Relaxed crystal structures

CdZn4O5 (I-4m2), relaxed in HSE06:
{"group": "I-4m2", "cell": {"a": 3.29, "c": 23.485}, "sites": [["Cd", "2a", 0, 0, 0], ["Zn", "4e", 0, 0, 0.2027], ["Zn", "4e", 0, 0, 0.3919], ["O", "2c", 0, 0.5, 0.25], ["O", "4f", 0, 0.5, 0.0607], ["O", "4f", 0, 0.5, 0.6554]]}

SrCa4O5 (C2/m), relaxed in HSE06:
{"group": "C2/m", "cell": {"a": 11.43, "b": 3.441, "c": 8.451, "beta": 119.49}, "sites": [["Sr", "2a", 0, 0, 0], ["Ca", "4i", 0.1976, 0, 0.7963], ["Ca", "4i", 0.3988, 0, 0.595], ["O", "2c", 0, 0, 0.5], ["O", "4i", 0.2039, 0, 0.3079], ["O", "4i", 0.3954, 0, 0.1072]]}

Cd4ZnO5 (R-3m), relaxed in HSE06:
{"group": "R-3m", "cell": {"a": 3.261, "c": 40.198}, "sites": [["Zn", "3a", 0, 0, 0], ["Cd", "6c", 0, 0, 0.2011], ["Cd", "6c", 0, 0, 0.3967], ["O", "3b", 0, 0, 0.5], ["O", "6c", 0, 0, 0.0978], ["O", "6c", 0, 0, 0.3048]]}

SrCa4O5 (R-3m), relaxed in HSE06:
{"group": "R-3m", "cell": {"a": 3.441, "c": 42.222}, "sites": [["Sr", "3a", 0, 0, 0], ["Ca", "6c", 0, 0, 0.1992], ["Ca", "6c", 0, 0, 0.4024], ["O", "3b", 0, 0, 0.5], ["O", "6c", 0, 0, 0.1016], ["O", "6c", 0, 0, 0.2968]]}
